Relaxed crystal structures

Er2PdGa3 (Cm), relaxed in r2SCAN:
{"group": "Cm", "cell": {"a": 10.192, "b": 4.378, "c": 7.025, "beta": 132.28}, "sites": [["Er", "2a", 0, 0, 0], ["Er", "2a", 0.0806, 0, 0.5871], ["Pd", "2a", 0.3727, 0, 0.5796], ["Ga", "2a", 0.3749, 0, 0.1891], ["Ga", "2a", 0.6981, 0, 0.9939], ["Ga", "2a", 0.703, 0, 0.4066]]}

La2PdGa3 (Cm), relaxed in r2SCAN:
{"group": "Cm", "cell": {"a": 10.653, "b": 4.575, "c": 7.654, "beta": 133.67}, "sites": [["La", "2a", 0, 0, 0], ["La", "2a", 0.0836, 0, 0.5942], ["Pd", "2a", 0.3759, 0, 0.5832], ["Ga", "2a", 0.3807, 0, 0.1963], ["Ga", "2a", 0.7021, 0, 1.0129], ["Ga", "2a", 0.7065, 0, 0.4013]]}

Er2PdGa3 (Cm), relaxed in PBEsol:
{"group": "Cm", "cell": {"a": 10.088, "b": 4.367, "c": 6.929, "beta": 132.05}, "sites": [["Er", "2a", 0, 0, 0], ["Er", "2a", 0.083, 0, 0.5895], ["Pd", "2a", 0.3736, 0, 0.5808], ["Ga", "2a", 0.3757, 0, 0.191], ["Ga", "2a", 0.6991, 0, 0.9955], ["Ga", "2a", 0.7045, 0, 0.4063]]}
